Relaxed crystal structures

AgSb4Te7 (P-3m1), relaxed in HSE06+D3:
{"group": "P-3m1", "cell": {"a": 4.158, "c": 23.061}, "sites": [["Ag", "1a", 0, 0, 0], ["Sb", "2d", "1/3", "2/3", 0.1518], ["Sb", "2d", "1/3", "2/3", 0.4144], ["Te", "1b", 0, 0, 0.5], ["Te", "2c", 0, 0, 0.2269], ["Te", "2d", "1/3", "2/3", 0.6601], ["Te", "2d", "1/3", "2/3", 0.9295]]}

AgBi4Te7 (P-3m1), relaxed in HSE06+D3:
{"group": "P-3m1", "cell": {"a": 4.279, "c": 23.012}, "sites": [["Ag", "1a", 0, 0, 0], ["Bi", "2d", "1/3", "2/3", 0.1508], ["Bi", "2d", "1/3", "2/3", 0.4119], ["Te", "1b", 0, 0, 0.5], ["Te", "2c", 0, 0, 0.2274], ["Te", "2d", "1/3", "2/3", 0.6635], ["Te", "2d", "1/3", "2/3", 0.9332]]}

AuSb4Te7 (P-3m1), relaxed in HSE06+D3:
{"group": "P-3m1", "cell": {"a": 4.178, "c": 22.872}, "sites": [["Au", "1a", 0, 0, 0], ["Sb", "2d", "1/3", "2/3", 0.1494], ["Sb", "2d", "1/3", "2/3", 0.4143], ["Te", "1b", 0, 0, 0.5], ["Te", "2c", 0, 0, 0.224], ["Te", "2d", "1/3", "2/3", 0.6604], ["Te", "2d", "1/3", "2/3", 0.933]]}
